Relaxed structures: Fd-3m TiW(100) [bcc (100)] on P42/mnm MgF2(110)

2 cells of TiW(100) on 2 of MgF2(110), with [010] along [001]; the film is strained by +2.3% and −4.5% in the plane and +1.7% along its normal. The learned potential PET-MAD placed the film on the substrate, for up to three pairs of terminations. DFT then relaxed up to 6 Å on each side of the interface, with the rest of the substrate held and the rest of the film rigid, and the same atoms of each slab alone.

The interface (48 F, 24 Mg, 16 Ti and 16 W atoms), relaxed in r2SCAN+rVV10:
104
Lattice="6.0533 0 0 0 6.4861 0 0 0 46.08" pbc="T T F"
F 3.024 0.006 6.947
F 6.051 0.006 6.947
Mg 1.512 0.001 8.098
Mg 4.538 0.001 8.098
F 1.515 2.018 8.146
F 4.542 2.018 8.146
F 1.515 4.469 8.134
F 4.542 4.469 8.134
Mg 0.002 3.244 8.353
Mg 3.028 3.244 8.353
F 3.025 6.482 9.504
F 6.051 6.482 9.504
F 0 3.248 10.26
F 3.027 3.248 10.26
Mg 0 0 11.477
Mg 3.027 0 11.477
F 1.514 1.288 11.51
F 4.54 1.288 11.51
F 1.514 5.201 11.515
F 4.541 5.201 11.515
Mg 1.513 3.245 11.557
Mg 4.54 3.245 11.557
F 0 3.243 12.808
F 3.027 3.243 12.808
F 0 0 13.492
F 3.027 0 13.492
Mg 1.513 0 14.771
Mg 4.54 0 14.771
F 1.513 1.963 14.771
F 4.54 1.963 14.771
Mg 0 3.243 14.771
Mg 3.027 3.243 14.771
F 1.513 4.523 14.771
F 4.54 4.523 14.771
F 0 0 16.051
F 3.027 0 16.051
F 0 3.243 16.735
F 3.027 3.243 16.735
Mg 0 0 18.014
Mg 3.027 0 18.014
F 1.513 1.28 18.014
F 4.54 1.28 18.014
Mg 1.513 3.243 18.014
Mg 4.54 3.243 18.014
F 1.513 5.206 18.014
F 4.54 5.206 18.014
F 0 3.243 19.294
F 3.027 3.243 19.294
F 0 0 19.978
F 3.027 0 19.978
Mg 1.524 0.001 21.269
Mg 4.533 0.002 21.27
F 1.517 1.964 21.26
F 4.543 1.964 21.261
Mg 0.004 3.243 21.26
Mg 3.03 3.242 21.269
F 1.518 4.524 21.27
F 4.542 4.524 21.272
F 0.004 0.009 22.535
F 3.029 0.01 22.581
F 0.011 3.226 23.235
F 3.035 3.223 23.245
F 1.509 1.271 24.55
F 4.557 1.271 24.535
Mg 1.517 3.24 24.525
Mg 4.562 3.236 24.521
F 1.514 5.206 24.492
F 4.553 5.204 24.497
Mg 0.006 6.473 24.474
Mg 3.034 6.478 24.618
F 0.015 3.281 25.812
F 3.046 3.29 25.795
Ti 3.078 3.585 27.805
Ti 0.075 0.29 27.991
W 0.065 3.482 28.048
W 3.112 0.203 28.138
W 1.595 1.931 29.477
Ti 4.617 1.926 29.456
Ti 1.585 5.121 29.473
W 4.649 5.1 29.496
W 0.098 0.281 31.091
Ti 3.126 0.279 31.065
Ti 0.097 3.518 31.093
W 3.119 3.52 31.088
Ti 1.615 1.892 32.716
W 4.64 1.897 32.715
W 1.615 5.145 32.718
Ti 4.644 5.146 32.717
Ti 0.103 0.276 34.31
W 3.131 0.276 34.31
W 0.104 3.519 34.31
Ti 3.129 3.519 34.31
W 1.616 1.897 35.9
Ti 4.64 1.896 35.935
Ti 1.613 5.139 35.935
W 4.643 5.14 35.9
W 0.104 0.275 37.53
Ti 3.127 0.274 37.542
Ti 0.101 3.517 37.542
W 3.131 3.518 37.53
W 4.644 1.891 38.912
W 1.618 5.134 38.912
Ti 1.615 1.907 39.168
Ti 4.641 5.15 39.168

The strained slab of Fd-3m TiW(100) [bcc (100)] alone (16 Ti and 16 W atoms), relaxed in r2SCAN+rVV10:
32
Lattice="6.0533 0 0 0 6.4861 0 0 0 25.6" pbc="T T F"
Ti 0.144 0.289 7.203
Ti 3.17 3.532 7.203
W 3.173 0.281 7.43
W 0.146 3.524 7.43
W 1.66 1.905 8.789
Ti 4.685 1.906 8.755
Ti 1.658 5.149 8.755
W 4.687 5.149 8.789
W 0.147 0.284 10.385
Ti 3.173 0.284 10.362
Ti 0.147 3.527 10.362
W 3.173 3.527 10.385
Ti 1.66 1.905 12.013
W 4.686 1.906 12.011
W 1.66 5.149 12.011
Ti 4.687 5.148 12.013
Ti 0.145 0.284 13.603
W 3.173 0.283 13.603
W 0.147 3.527 13.603
Ti 3.172 3.527 13.603
W 1.659 1.904 15.193
Ti 4.683 1.904 15.228
Ti 1.656 5.147 15.228
W 4.685 5.148 15.193
W 0.147 0.283 16.823
Ti 3.17 0.282 16.835
Ti 0.143 3.525 16.835
W 3.174 3.526 16.823
W 4.687 1.899 18.205
W 1.66 5.142 18.205
Ti 1.657 1.914 18.461
Ti 4.684 5.157 18.461
